Relaxed structures from a DFT study of these cases:
- H2 adsorbed on amorphous TiO2 with 4.1 OH per nm², carrying the product of O-H* + Ru(tmm)(CO)3 → O-Ru(CO)3(tmm·H)*
- the reaction Ru(CO)3(tmm·H)* + H2 → RuH(CO)3(tmm·H)* + H* (with that H on an atom that held the fragment, and then RuC7H8O3 leaves to the gas) on amorphous TiO2 with 4.1 OH per nm², carrying the product of O-H* + Ru(tmm)(CO)3 → O-Ru(CO)3(tmm·H)*
- the reaction Ru(CO)3(tmm·H)* + H2 → RuH(CO)3* + tmm·H2 on amorphous TiO2 with 4.1 OH per nm², carrying the product of O-H* + Ru(tmm)(CO)3 → O-Ru(CO)3(tmm·H)*
- the reaction Ru(CO)3(tmm·H)* + H2 → Ru(CO)2(tmm·H)(H2)* + CO on amorphous TiO2 with 4.1 OH per nm², carrying the product of O-H* + Ru(tmm)(CO)3 → O-Ru(CO)3(tmm·H)*

They can include metastable forms and reference structures, such as a clean host or a free molecule. Learned potentials proposed many of the starting structures, and made any amorphous part.

A slab (C7H12O78RuTi36), relaxed in r2SCAN+rVV10 with the first 47 atoms held:
134
Lattice="13 0 0 -6.5 11.2583 0 0 0 30" pbc="T T F"
O 7.145 3.862 6
O -3.152 5.491 6.403
O 4.19 3.112 6.476
O 3.922 0.177 6.751
Ti 8.773 4.061 6.781
O -2.293 8.465 6.923
O 9.6 2.466 7.042
Ti 5.65 3.967 7.07
Ti -2.344 6.75 7.476
Ti 3.905 1.723 7.724
O 5.365 5.664 7.66
Ti -2.189 10.043 7.885
O -0.652 6.258 7.987
Ti 9.406 1.253 8.396
O 8.118 4.448 8.43
O 4.618 8.38 8.356
O 4.009 11.092 8.418
O 5.609 2.754 8.466
O 7.615 0.843 8.588
O 2.293 1.978 8.579
O -0.467 9.516 8.633
O -3.709 9.711 8.83
Ti 5.281 6.845 9.042
O 4.681 0.531 9.054
O -3.212 6.684 9.059
O 7.301 7.459 9.077
O 1.489 4.777 9.332
O 6.505 10.214 9.358
Ti 4.756 9.804 9.48
Ti 6.247 1.338 9.596
Ti 8.244 5.801 9.605
Ti 0.102 5.889 9.558
Ti -5.104 9.102 9.731
O 9.808 2.031 9.946
O 3.756 6.204 9.909
Ti 1.299 1.832 10.098
Ti 0.307 9.35 10.187
O 2.165 9.78 10.227
O -0.526 1.768 10.281
O 6.402 5.481 10.282
O 0.693 7.411 10.531
Ti 2.87 4.807 10.566
O -1.097 5.112 10.661
O 4.293 3.589 10.766
O 5.373 8.192 10.752
O -0.17 11.157 10.923
O 1.778 0.325 10.963
O 6.779 2.568 11.079
Ti 10.988 1.422 11.195
O 8.901 5.035 11.154
O -1.394 8.981 11.246
O 1.807 3.081 11.342
O 4.386 10.723 11.275
Ti 5.808 4.259 11.446
O -4.385 8.759 11.434
Ti -2.455 4.95 11.837
Ti 2.663 10.118 11.96
O 10.706 3.053 12.145
O 1.961 5.513 12.102
O 8.768 0.718 12.162
Ti 1.501 7.294 12.303
Ti -2.814 8.577 12.329
O 4.686 5.586 12.372
Ti 5.069 7.502 12.359
O 3.123 8.129 12.365
O 0.931 9.354 12.427
O -2.447 6.76 12.533
Ti -0.758 10.426 12.619
Ti 2.142 0.095 12.727
Ti 7.457 1.835 12.683
O -2.704 10.642 12.697
O 6.797 6.99 12.991
O 11.91 1.18 13.092
Ti 1.865 3.408 13.21
O 6.338 3.897 13.322
O 6.262 0.734 13.484
O 5.451 8.987 13.453
O 2.143 1.658 13.589
O -5.588 10.344 13.62
O -2.244 4.735 13.794
O 0.492 6.901 13.849
Ti -1.461 2.999 13.882
O 0.251 3.684 13.947
O -1.218 9.132 13.885
Ti 5.397 10.801 13.921
H 0.252 5.968 13.975
Ti 7.327 8.373 13.994
O 3.47 10.486 14.029
O 8.376 2.589 14.138
O -3.785 8.18 14.072
O 3.252 4.031 14.224
Ti 4.785 4.946 14.198
Ti -2.935 6.428 14.437
O 4.402 6.688 14.678
H 7.094 0.355 14.998
O 8.511 5.61 15.032
Ti 7.493 4.145 15.064
Ti -0.436 8.322 15.325
O 10.786 2.394 15.382
O 1.39 8.861 15.42
H -3.1 10.209 15.463
O 7.846 0.331 15.619
O -1.651 6.83 15.556
Ti 2.688 10.029 15.65
O 5.87 4.625 15.696
O 6.743 8.174 15.698
O 5.785 11.1 15.671
H 4.528 0.278 15.815
H 2.79 0.585 15.795
Ti 9.063 1.856 15.808
Ti 5.037 7.579 16.146
H 6.251 10.375 16.114
C -2.943 11.106 16.06
O 8.178 3.19 16.549
O 3.978 8.985 16.461
O -1.02 9.203 16.678
O 9.817 0.341 16.845
H 10.788 0.319 16.876
H -4.348 9.124 17.198
H 5.421 5.651 17.463
C -3.097 10.843 17.521
O 5.069 6.541 17.618
C -3.885 9.752 17.953
H 4.926 0.996 18.05
C 4.209 0.285 18.444
Ru -1.739 9.337 18.598
O -1.986 6.285 18.736
C -1.867 7.413 18.651
H -4.404 9.788 18.903
C 0.103 9.542 19.111
H 3.843 0.505 19.44
O 1.202 9.69 19.371
C -2.347 9.45 20.362
O -2.713 9.518 21.444

A slab (C7H14O78RuTi36), relaxed in r2SCAN+rVV10 with the first 47 atoms held:
136
Lattice="13 0 0 -6.5 11.2583 0 0 0 30" pbc="T T F"
O 7.145 3.862 6
O -3.152 5.491 6.403
O 4.19 3.112 6.476
O 3.922 0.177 6.751
Ti 8.773 4.061 6.781
O -2.293 8.465 6.923
O 9.6 2.466 7.042
Ti 5.65 3.967 7.07
Ti -2.344 6.75 7.476
Ti 3.905 1.723 7.724
O 5.365 5.664 7.66
Ti -2.189 10.043 7.885
O -0.652 6.258 7.987
Ti 9.406 1.253 8.396
O 8.118 4.448 8.43
O 4.618 8.38 8.356
O 4.009 11.092 8.418
O 5.609 2.754 8.466
O 7.615 0.843 8.588
O 2.293 1.978 8.579
O -0.467 9.516 8.633
O -3.709 9.711 8.83
Ti 5.281 6.845 9.042
O 4.681 0.531 9.054
O -3.212 6.684 9.059
O 7.301 7.459 9.077
O 1.489 4.777 9.332
O 6.505 10.214 9.358
Ti 4.756 9.804 9.48
Ti 6.247 1.338 9.596
Ti 8.244 5.801 9.605
Ti 0.102 5.889 9.558
Ti -5.104 9.102 9.731
O 9.808 2.031 9.946
O 3.756 6.204 9.909
Ti 1.299 1.832 10.098
Ti 0.307 9.35 10.187
O 2.165 9.78 10.227
O -0.526 1.768 10.281
O 6.402 5.481 10.282
O 0.693 7.411 10.531
Ti 2.87 4.807 10.566
O -1.097 5.112 10.661
O 4.293 3.589 10.766
O 5.373 8.192 10.752
O -0.17 11.157 10.923
O 1.778 0.325 10.963
O 6.784 2.572 11.071
Ti 10.987 1.42 11.196
O 8.904 5.036 11.154
O 1.809 3.078 11.346
O -1.392 8.986 11.256
O 4.39 10.721 11.276
Ti 5.808 4.258 11.444
O -4.386 8.763 11.436
Ti -2.452 4.951 11.837
Ti 2.664 10.117 11.961
O 10.712 3.054 12.145
O 1.962 5.513 12.104
O 8.782 0.722 12.156
Ti 1.498 7.292 12.309
Ti -2.819 8.584 12.336
O 4.686 5.585 12.371
Ti 5.064 7.502 12.357
O 3.124 8.128 12.366
O 0.935 9.36 12.432
O -2.446 6.765 12.529
Ti -0.752 10.422 12.619
Ti 2.136 0.088 12.728
Ti 7.471 1.843 12.671
O -2.708 10.644 12.703
O 6.792 6.987 12.997
O 11.905 1.175 13.097
Ti 1.873 3.394 13.215
O 6.34 3.894 13.317
O 6.277 0.74 13.467
O 5.451 8.984 13.453
O 2.149 1.646 13.601
O -5.589 10.339 13.634
O -2.223 4.742 13.793
Ti -1.454 2.999 13.882
O 0.498 6.934 13.859
O -1.217 9.144 13.896
Ti 5.385 10.793 13.922
O 0.26 3.669 13.953
H 0.266 6.003 14.008
Ti 7.322 8.365 14.004
O 3.457 10.468 14.029
O 8.393 2.601 14.126
O -3.785 8.182 14.073
O 3.263 4.014 14.228
Ti 4.785 4.948 14.197
Ti -2.926 6.432 14.429
O 4.387 6.684 14.681
H 7.126 0.376 14.934
Ti 7.495 4.151 15.047
O 8.515 5.612 14.997
H -2.247 11.111 15.232
O 10.796 2.399 15.387
Ti -0.49 8.371 15.388
O 1.335 8.896 15.507
O 7.858 0.352 15.581
O -1.656 6.844 15.567
H 3.984 1.538 15.68
O 5.878 4.64 15.687
O 6.728 8.168 15.706
Ti 2.675 10.032 15.661
O 5.759 11.081 15.676
Ti 9.07 1.867 15.798
C 4.394 0.582 16.026
H 6.186 10.328 16.114
H 5.455 0.71 16.225
Ti 5.025 7.567 16.154
H -4.33 10.376 16.166
O 8.175 3.197 16.539
O 3.968 8.979 16.456
O -1.174 9.259 16.69
O 9.804 0.342 16.847
H 10.775 0.314 16.881
C -4.022 10.683 17.159
C 3.649 0.209 17.263
H 5.425 5.663 17.544
O 5.051 6.552 17.64
O -3.818 6.73 17.81
C -3.257 7.713 17.916
H -4.823 10.787 17.882
Ru -2.483 9.445 18.287
H 6.422 3.698 18.403
C 4.236 0.451 18.523
H 5.22 0.904 18.54
H 5.954 3.875 18.955
H 3.62 0.657 19.39
C -1.006 8.877 19.378
C -3.612 9.591 19.767
O -0.12 8.56 20.017
O -4.299 9.681 20.677

A slab (C7H14O78RuTi36), relaxed in r2SCAN+rVV10 with the first 47 atoms held:
136
Lattice="13 0 0 -6.5 11.2583 0 0 0 30" pbc="T T F"
O 7.145 3.862 6
O -3.152 5.491 6.403
O 4.19 3.112 6.476
O 3.922 0.177 6.751
Ti 8.773 4.061 6.781
O -2.293 8.465 6.923
O 9.6 2.466 7.042
Ti 5.65 3.967 7.07
Ti -2.344 6.75 7.476
Ti 3.905 1.723 7.724
O 5.365 5.664 7.66
Ti -2.189 10.043 7.885
O -0.652 6.258 7.987
Ti 9.406 1.253 8.396
O 8.118 4.448 8.43
O 4.618 8.38 8.356
O 4.009 11.092 8.418
O 5.609 2.754 8.466
O 7.615 0.843 8.588
O 2.293 1.978 8.579
O -0.467 9.516 8.633
O -3.709 9.711 8.83
Ti 5.281 6.845 9.042
O 4.681 0.531 9.054
O -3.212 6.684 9.059
O 7.301 7.459 9.077
O 1.489 4.777 9.332
O 6.505 10.214 9.358
Ti 4.756 9.804 9.48
Ti 6.247 1.338 9.596
Ti 8.244 5.801 9.605
Ti 0.102 5.889 9.558
Ti -5.104 9.102 9.731
O 9.808 2.031 9.946
O 3.756 6.204 9.909
Ti 1.299 1.832 10.098
Ti 0.307 9.35 10.187
O 2.165 9.78 10.227
O -0.526 1.768 10.281
O 6.402 5.481 10.282
O 0.693 7.411 10.531
Ti 2.87 4.807 10.566
O -1.097 5.112 10.661
O 4.293 3.589 10.766
O 5.373 8.192 10.752
O -0.17 11.157 10.923
O 1.778 0.325 10.963
O 6.785 2.571 11.072
Ti 10.987 1.42 11.196
O 8.9 5.033 11.153
O 1.81 3.078 11.346
O -1.391 8.985 11.258
O 4.389 10.72 11.277
Ti 5.808 4.258 11.445
O -4.387 8.765 11.436
Ti -2.454 4.951 11.834
Ti 2.666 10.115 11.96
O 10.711 3.054 12.142
O 1.964 5.515 12.103
O 8.783 0.719 12.159
Ti 1.497 7.292 12.309
Ti -2.82 8.587 12.334
O 4.688 5.587 12.371
Ti 5.066 7.504 12.359
O 3.123 8.13 12.368
O 0.932 9.358 12.43
O -2.453 6.767 12.523
Ti -0.749 10.421 12.622
Ti 2.138 0.092 12.729
Ti 7.473 1.842 12.671
O -2.706 10.644 12.703
O 6.793 6.992 12.996
O 11.908 1.176 13.095
Ti 1.878 3.395 13.215
O 6.339 3.894 13.319
O 6.281 0.739 13.47
O 5.451 8.99 13.451
O 2.155 1.649 13.604
O -5.584 10.343 13.634
O -2.219 4.745 13.785
Ti -1.447 3.003 13.875
O 0.266 3.677 13.949
O 0.486 6.921 13.85
O -1.218 9.15 13.906
Ti 5.384 10.797 13.925
H 0.252 5.989 13.989
Ti 7.324 8.372 14.002
O 3.463 10.475 14.046
O 8.395 2.603 14.122
O -3.784 8.184 14.073
O 3.264 4.02 14.23
Ti 4.788 4.95 14.198
Ti -2.93 6.431 14.421
O 4.395 6.689 14.679
H 7.133 0.379 14.94
O 8.511 5.61 14.988
Ti 7.496 4.147 15.05
H -2.193 11.093 15.254
O 10.806 2.414 15.381
Ti -0.478 8.353 15.379
O 1.343 8.891 15.453
O 7.864 0.357 15.589
O -1.66 6.837 15.56
H 4.04 1.513 15.725
O 5.876 4.632 15.691
O 6.73 8.179 15.705
Ti 2.669 10.034 15.674
O 5.775 11.088 15.678
Ti 9.082 1.872 15.794
C 4.443 0.551 16.061
H 6.212 10.339 16.112
H -4.288 10.361 16.144
Ti 5.027 7.577 16.151
H 5.503 0.672 16.274
O 8.187 3.2 16.537
O 3.961 8.979 16.468
O -1.126 9.217 16.722
H 10.813 0.337 16.824
O 9.84 0.364 16.83
C -3.992 10.649 17.147
C 3.683 0.161 17.283
H 5.435 5.655 17.475
O 5.066 6.539 17.622
O -3.85 6.685 17.77
C -3.273 7.659 17.876
H 1.058 9.915 17.892
H -4.804 10.746 17.859
Ru -2.485 9.375 18.284
H 1.68 10.053 18.281
C 4.255 0.374 18.556
H 5.244 0.815 18.594
H 3.629 0.576 19.417
C -1.09 8.741 19.443
C -3.662 9.507 19.726
O -0.287 8.365 20.158
O -4.38 9.586 20.612

A slab (C7H12O78RuTi36), relaxed in r2SCAN+rVV10 with the first 47 atoms held:
134
Lattice="13 0 0 -6.5 11.2583 0 0 0 30" pbc="T T F"
O 7.145 3.862 6
O -3.152 5.491 6.403
O 4.19 3.112 6.476
O 3.922 0.177 6.751
Ti 8.773 4.061 6.781
O -2.293 8.465 6.923
O 9.6 2.466 7.042
Ti 5.65 3.967 7.07
Ti -2.344 6.75 7.476
Ti 3.905 1.723 7.724
O 5.365 5.664 7.66
Ti -2.189 10.043 7.885
O -0.652 6.258 7.987
Ti 9.406 1.253 8.396
O 8.118 4.448 8.43
O 4.618 8.38 8.356
O 4.009 11.092 8.418
O 5.609 2.754 8.466
O 7.615 0.843 8.588
O 2.293 1.978 8.579
O -0.467 9.516 8.633
O -3.709 9.711 8.83
Ti 5.281 6.845 9.042
O 4.681 0.531 9.054
O -3.212 6.684 9.059
O 7.301 7.459 9.077
O 1.489 4.777 9.332
O 6.505 10.214 9.358
Ti 4.756 9.804 9.48
Ti 6.247 1.338 9.596
Ti 8.244 5.801 9.605
Ti 0.102 5.889 9.558
Ti -5.104 9.102 9.731
O 9.808 2.031 9.946
O 3.756 6.204 9.909
Ti 1.299 1.832 10.098
Ti 0.307 9.35 10.187
O 2.165 9.78 10.227
O -0.526 1.768 10.281
O 6.402 5.481 10.282
O 0.693 7.411 10.531
Ti 2.87 4.807 10.566
O -1.097 5.112 10.661
O 4.293 3.589 10.766
O 5.373 8.192 10.752
O -0.17 11.157 10.923
O 1.778 0.325 10.963
O 6.784 2.572 11.072
Ti 10.987 1.421 11.196
O 8.904 5.035 11.154
O 1.809 3.078 11.346
O -1.392 8.986 11.255
O 4.39 10.721 11.276
Ti 5.808 4.258 11.445
O -4.385 8.764 11.436
Ti -2.452 4.952 11.838
Ti 2.665 10.117 11.961
O 10.711 3.055 12.145
O 1.962 5.513 12.104
O 8.782 0.722 12.158
Ti 1.498 7.292 12.309
Ti -2.818 8.584 12.336
O 4.686 5.585 12.371
Ti 5.065 7.501 12.357
O 3.124 8.128 12.366
O 0.934 9.36 12.432
O -2.448 6.765 12.53
Ti -0.751 10.422 12.619
Ti 2.136 0.09 12.728
Ti 7.471 1.843 12.673
O -2.707 10.644 12.702
O 6.792 6.989 12.996
O 11.905 1.176 13.096
Ti 1.873 3.396 13.214
O 6.34 3.894 13.319
O 6.278 0.74 13.468
O 5.45 8.985 13.452
O 2.15 1.648 13.6
O -5.588 10.342 13.634
O -2.224 4.742 13.794
Ti -1.454 2.999 13.881
O 0.497 6.933 13.858
O -1.218 9.144 13.894
Ti 5.384 10.794 13.922
O 0.26 3.67 13.952
H 0.266 6.002 14.007
Ti 7.323 8.369 14.002
O 3.457 10.468 14.031
O 8.392 2.601 14.127
O -3.785 8.182 14.074
O 3.262 4.016 14.228
Ti 4.786 4.947 14.197
Ti -2.929 6.432 14.429
O 4.392 6.685 14.68
H 7.127 0.376 14.935
O 8.512 5.612 14.999
Ti 7.496 4.148 15.053
H -2.252 11.111 15.23
O 10.798 2.398 15.387
Ti -0.492 8.371 15.388
O 1.333 8.896 15.507
O 7.858 0.352 15.583
O -1.659 6.845 15.567
H 3.982 1.54 15.675
O 5.875 4.631 15.691
O 6.729 8.175 15.705
Ti 2.673 10.032 15.663
O 5.76 11.081 15.676
Ti 9.072 1.866 15.8
C 4.392 0.584 16.022
H 6.193 10.329 16.111
H 5.455 0.711 16.217
Ti 5.027 7.572 16.151
H -4.333 10.384 16.171
O 8.182 3.197 16.54
O 3.963 8.978 16.461
O -1.174 9.263 16.688
O 9.804 0.34 16.848
H 10.775 0.311 16.882
C -4.021 10.69 17.163
C 3.652 0.214 17.262
H 5.431 5.653 17.481
O 5.063 6.538 17.624
O -3.826 6.741 17.814
C -3.261 7.722 17.917
H -4.819 10.797 17.889
Ru -2.481 9.45 18.287
C 4.243 0.456 18.52
H 5.229 0.906 18.534
H 3.631 0.665 19.389
C -1.006 8.877 19.379
C -3.609 9.59 19.767
O -0.125 8.553 20.022
O -4.297 9.673 20.677

A slab (C7H14O78RuTi36), relaxed in r2SCAN+rVV10 with the first 47 atoms held:
136
Lattice="13 0 0 -6.5 11.2583 0 0 0 30" pbc="T T F"
O 7.145 3.862 6
O -3.152 5.491 6.403
O 4.19 3.112 6.476
O 3.922 0.177 6.751
Ti 8.773 4.061 6.781
O -2.293 8.465 6.923
O 9.6 2.466 7.042
Ti 5.65 3.967 7.07
Ti -2.344 6.75 7.476
Ti 3.905 1.723 7.724
O 5.365 5.664 7.66
Ti -2.189 10.043 7.885
O -0.652 6.258 7.987
Ti 9.406 1.253 8.396
O 8.118 4.448 8.43
O 4.618 8.38 8.356
O 4.009 11.092 8.418
O 5.609 2.754 8.466
O 7.615 0.843 8.588
O 2.293 1.978 8.579
O -0.467 9.516 8.633
O -3.709 9.711 8.83
Ti 5.281 6.845 9.042
O 4.681 0.531 9.054
O -3.212 6.684 9.059
O 7.301 7.459 9.077
O 1.489 4.777 9.332
O 6.505 10.214 9.358
Ti 4.756 9.804 9.48
Ti 6.247 1.338 9.596
Ti 8.244 5.801 9.605
Ti 0.102 5.889 9.558
Ti -5.104 9.102 9.731
O 9.808 2.031 9.946
O 3.756 6.204 9.909
Ti 1.299 1.832 10.098
Ti 0.307 9.35 10.187
O 2.165 9.78 10.227
O -0.526 1.768 10.281
O 6.402 5.481 10.282
O 0.693 7.411 10.531
Ti 2.87 4.807 10.566
O -1.097 5.112 10.661
O 4.293 3.589 10.766
O 5.373 8.192 10.752
O -0.17 11.157 10.923
O 1.778 0.325 10.963
O 6.777 2.567 11.079
Ti 10.988 1.422 11.196
O 8.901 5.034 11.153
O -1.398 8.984 11.241
O 1.808 3.08 11.343
O 4.386 10.724 11.276
Ti 5.808 4.258 11.446
O -4.386 8.762 11.434
Ti -2.455 4.95 11.837
Ti 2.661 10.121 11.96
O 10.705 3.052 12.146
O 1.963 5.513 12.102
O 8.766 0.718 12.161
Ti 1.503 7.294 12.302
Ti -2.814 8.577 12.329
O 4.689 5.587 12.372
Ti 5.069 7.503 12.36
O 3.123 8.13 12.365
O 0.929 9.354 12.426
O -2.449 6.76 12.531
Ti -0.761 10.425 12.615
Ti 2.139 0.092 12.727
Ti 7.453 1.834 12.684
O -2.705 10.643 12.699
O 6.795 6.992 12.995
O 11.911 1.18 13.092
Ti 1.868 3.403 13.212
O 6.336 3.893 13.323
O 6.261 0.73 13.486
O 5.447 8.986 13.46
O 2.144 1.653 13.593
O -5.591 10.342 13.621
O -2.235 4.738 13.792
O 0.492 6.898 13.848
Ti -1.459 3 13.881
O 0.255 3.681 13.948
O -1.224 9.119 13.869
Ti 5.395 10.8 13.921
H 0.254 5.965 13.975
Ti 7.325 8.372 14.002
O 3.466 10.49 14.029
O 8.374 2.585 14.139
O -3.787 8.179 14.071
O 3.253 4.028 14.225
Ti 4.784 4.947 14.199
Ti -2.934 6.429 14.436
O 4.395 6.687 14.677
H 7.09 0.352 15.008
O 8.51 5.604 15.014
Ti 7.491 4.143 15.063
Ti -0.439 8.32 15.312
O 10.786 2.398 15.382
O 1.39 8.86 15.414
O 7.841 0.331 15.631
O -1.653 6.832 15.559
Ti 2.684 10.031 15.65
H -3.16 10.187 15.556
H 4.493 0.274 15.683
O 5.869 4.63 15.696
O 6.738 8.171 15.707
O 5.783 11.1 15.671
H 2.763 0.589 15.812
Ti 9.063 1.857 15.808
Ti 5.029 7.58 16.145
H 6.238 10.368 16.117
C -2.946 11.129 16.059
O 3.975 8.988 16.46
O 8.179 3.191 16.55
O -1.01 9.233 16.647
O 9.821 0.345 16.841
H 10.793 0.323 16.866
H 5.407 5.66 17.48
H -4.25 9.28 17.491
C -2.953 10.99 17.545
O 5.049 6.55 17.624
H 5.138 1.147 17.801
H 7.893 6.602 17.932
H 8.459 6.141 18.076
C -3.707 9.956 18.144
C 4.453 0.487 18.321
Ru -1.516 9.545 18.609
C -1.649 7.634 18.813
C 0.375 9.732 18.9
O -1.743 6.51 18.96
O 1.503 9.841 19.013
H -4.129 10.082 19.133
H 4.193 0.794 19.327
C -1.929 9.818 20.414
O -2.176 9.985 21.518

A slab (C7H14O78RuTi36), relaxed in r2SCAN+rVV10 with the first 47 atoms held:
136
Lattice="13 0 0 -6.5 11.2583 0 0 0 30" pbc="T T F"
O 7.145 3.862 6
O -3.152 5.491 6.403
O 4.19 3.112 6.476
O 3.922 0.177 6.751
Ti 8.773 4.061 6.781
O -2.293 8.465 6.923
O 9.6 2.466 7.042
Ti 5.65 3.967 7.07
Ti -2.344 6.75 7.476
Ti 3.905 1.723 7.724
O 5.365 5.664 7.66
Ti -2.189 10.043 7.885
O -0.652 6.258 7.987
Ti 9.406 1.253 8.396
O 8.118 4.448 8.43
O 4.618 8.38 8.356
O 4.009 11.092 8.418
O 5.609 2.754 8.466
O 7.615 0.843 8.588
O 2.293 1.978 8.579
O -0.467 9.516 8.633
O -3.709 9.711 8.83
Ti 5.281 6.845 9.042
O 4.681 0.531 9.054
O -3.212 6.684 9.059
O 7.301 7.459 9.077
O 1.489 4.777 9.332
O 6.505 10.214 9.358
Ti 4.756 9.804 9.48
Ti 6.247 1.338 9.596
Ti 8.244 5.801 9.605
Ti 0.102 5.889 9.558
Ti -5.104 9.102 9.731
O 9.808 2.031 9.946
O 3.756 6.204 9.909
Ti 1.299 1.832 10.098
Ti 0.307 9.35 10.187
O 2.165 9.78 10.227
O -0.526 1.768 10.281
O 6.402 5.481 10.282
O 0.693 7.411 10.531
Ti 2.87 4.807 10.566
O -1.097 5.112 10.661
O 4.293 3.589 10.766
O 5.373 8.192 10.752
O -0.17 11.157 10.923
O 1.778 0.325 10.963
O 6.777 2.567 11.074
Ti 10.988 1.424 11.196
O 8.903 5.035 11.153
O -1.396 8.983 11.243
O 1.809 3.079 11.343
O 4.387 10.725 11.278
Ti 5.808 4.258 11.447
O -4.384 8.763 11.434
Ti -2.453 4.95 11.838
Ti 2.657 10.132 11.96
O 10.707 3.053 12.148
O 1.963 5.515 12.102
O 8.76 0.725 12.16
Ti 1.505 7.294 12.302
Ti -2.813 8.577 12.329
O 4.69 5.589 12.376
Ti 5.062 7.503 12.357
O 3.124 8.13 12.363
O 0.93 9.357 12.429
O -2.447 6.761 12.53
Ti -0.759 10.429 12.614
Ti 2.136 0.081 12.724
Ti 7.446 1.847 12.688
O -2.703 10.642 12.7
O 6.791 6.983 13.002
O 11.912 1.177 13.094
Ti 1.869 3.394 13.213
O 6.345 3.879 13.314
O 6.259 0.735 13.485
O 5.443 8.973 13.471
O 2.132 1.641 13.589
O -5.596 10.329 13.617
O -2.224 4.741 13.793
Ti -1.457 3 13.885
O 0.495 6.903 13.85
O -1.221 9.123 13.875
Ti 5.402 10.795 13.914
O 0.258 3.676 13.955
H 0.258 5.97 13.979
Ti 7.321 8.358 14.009
O 3.465 10.487 14.017
O 8.381 2.588 14.14
O -3.788 8.179 14.072
O 3.258 4.005 14.223
Ti 4.78 4.947 14.204
Ti -2.925 6.432 14.437
O 4.358 6.669 14.7
H 7.093 0.35 15.002
O 8.527 5.609 15.019
Ti 7.494 4.154 15.068
Ti -0.436 8.324 15.314
O 10.789 2.4 15.387
O 1.397 8.857 15.425
H -3.151 10.176 15.522
O 7.846 0.326 15.621
O -1.645 6.838 15.565
Ti 2.689 10.032 15.634
H 4.487 0.271 15.697
O 5.885 4.671 15.674
O 6.736 8.152 15.718
O 5.783 11.092 15.666
H 2.752 0.569 15.79
Ti 9.063 1.859 15.803
C -2.957 11.112 16.045
H 6.223 10.35 16.109
Ti 5.033 7.556 16.161
O 4 8.977 16.428
O 8.177 3.187 16.55
O -1.007 9.236 16.654
O 9.826 0.334 16.832
H 10.799 0.317 16.842
H -4.265 9.218 17.421
C -2.998 10.951 17.527
O 5.016 6.644 17.728
H 5.058 1.134 17.84
H 8.437 6.189 18.087
H 7.711 6.351 18.082
C -3.748 9.896 18.094
C 4.374 0.455 18.334
H 4.571 6.958 18.52
Ru -1.562 9.518 18.606
C -1.67 7.602 18.785
O -1.749 6.475 18.923
C 0.316 9.736 18.943
O 1.439 9.864 19.088
H -4.195 10.002 19.075
H 4.086 0.742 19.338
C -2.023 9.765 20.403
O -2.298 9.917 21.503

A slab (C7H12O78RuTi36), relaxed in r2SCAN+rVV10 with the first 47 atoms held:
134
Lattice="13 0 0 -6.5 11.2583 0 0 0 30" pbc="T T F"
O 7.145 3.862 6
O -3.152 5.491 6.403
O 4.19 3.112 6.476
O 3.922 0.177 6.751
Ti 8.773 4.061 6.781
O -2.293 8.465 6.923
O 9.6 2.466 7.042
Ti 5.65 3.967 7.07
Ti -2.344 6.75 7.476
Ti 3.905 1.723 7.724
O 5.365 5.664 7.66
Ti -2.189 10.043 7.885
O -0.652 6.258 7.987
Ti 9.406 1.253 8.396
O 8.118 4.448 8.43
O 4.618 8.38 8.356
O 4.009 11.092 8.418
O 5.609 2.754 8.466
O 7.615 0.843 8.588
O 2.293 1.978 8.579
O -0.467 9.516 8.633
O -3.709 9.711 8.83
Ti 5.281 6.845 9.042
O 4.681 0.531 9.054
O -3.212 6.684 9.059
O 7.301 7.459 9.077
O 1.489 4.777 9.332
O 6.505 10.214 9.358
Ti 4.756 9.804 9.48
Ti 6.247 1.338 9.596
Ti 8.244 5.801 9.605
Ti 0.102 5.889 9.558
Ti -5.104 9.102 9.731
O 9.808 2.031 9.946
O 3.756 6.204 9.909
Ti 1.299 1.832 10.098
Ti 0.307 9.35 10.187
O 2.165 9.78 10.227
O -0.526 1.768 10.281
O 6.402 5.481 10.282
O 0.693 7.411 10.531
Ti 2.87 4.807 10.566
O -1.097 5.112 10.661
O 4.293 3.589 10.766
O 5.373 8.192 10.752
O -0.17 11.157 10.923
O 1.778 0.325 10.963
O 6.778 2.566 11.079
Ti 10.988 1.423 11.196
O 8.901 5.035 11.154
O -1.396 8.984 11.243
O 1.807 3.082 11.34
O 4.386 10.724 11.276
Ti 5.808 4.258 11.445
O -4.384 8.763 11.434
Ti -2.456 4.952 11.837
Ti 2.662 10.119 11.96
O 10.706 3.054 12.144
O 1.963 5.512 12.103
O 8.767 0.718 12.161
Ti 1.503 7.295 12.303
Ti -2.814 8.577 12.332
O 4.69 5.585 12.374
Ti 5.071 7.502 12.36
O 3.124 8.129 12.366
O 0.931 9.354 12.427
O -2.449 6.761 12.533
Ti -0.759 10.424 12.615
Ti 2.14 0.093 12.726
Ti 7.455 1.833 12.684
O -2.703 10.646 12.7
O 6.797 6.994 12.995
O 11.908 1.181 13.093
Ti 1.865 3.411 13.208
O 6.341 3.893 13.322
O 6.265 0.729 13.487
O 5.447 8.988 13.455
O 2.137 1.659 13.583
O -5.59 10.345 13.622
O -2.244 4.737 13.794
Ti -1.46 3.002 13.881
O 0.252 3.688 13.946
O 0.495 6.904 13.85
O -1.223 9.121 13.873
Ti 5.392 10.8 13.92
H 0.256 5.972 13.98
Ti 7.326 8.376 14.001
O 3.464 10.487 14.032
O 8.377 2.583 14.14
O -3.786 8.18 14.073
O 3.253 4.026 14.224
Ti 4.786 4.943 14.2
Ti -2.937 6.43 14.44
O 4.404 6.683 14.682
H 7.094 0.348 15.012
O 8.508 5.606 15.031
Ti 7.493 4.14 15.064
Ti -0.446 8.326 15.323
O 10.789 2.401 15.383
O 1.384 8.861 15.43
H 4.584 0.292 15.561
O 7.841 0.329 15.638
O -1.653 6.833 15.558
H -3.147 10.271 15.616
O 5.869 4.614 15.697
O 6.738 8.179 15.704
Ti 2.686 10.026 15.655
O 5.782 11.097 15.67
H 2.886 0.72 15.767
Ti 9.067 1.854 15.807
C -2.849 11.236 16.026
H 6.238 10.361 16.11
Ti 5.037 7.576 16.15
O 3.976 8.981 16.463
O 8.177 3.184 16.551
O -1.016 9.25 16.651
O 9.83 0.345 16.836
H 10.803 0.323 16.853
H 5.42 5.645 17.462
C -2.767 11.219 17.515
H 5.442 1.257 17.555
O 5.065 6.533 17.619
H -4.191 9.623 17.683
C 4.743 0.701 18.168
C -3.556 10.301 18.244
Ru -1.379 9.752 18.607
C 0.531 9.815 18.801
O 1.667 9.854 18.878
C -1.649 7.876 18.95
H 4.576 1.107 19.159
O -1.831 6.774 19.163
H -3.905 10.544 19.241
C -1.662 10.187 20.405
O -1.826 10.451 21.506
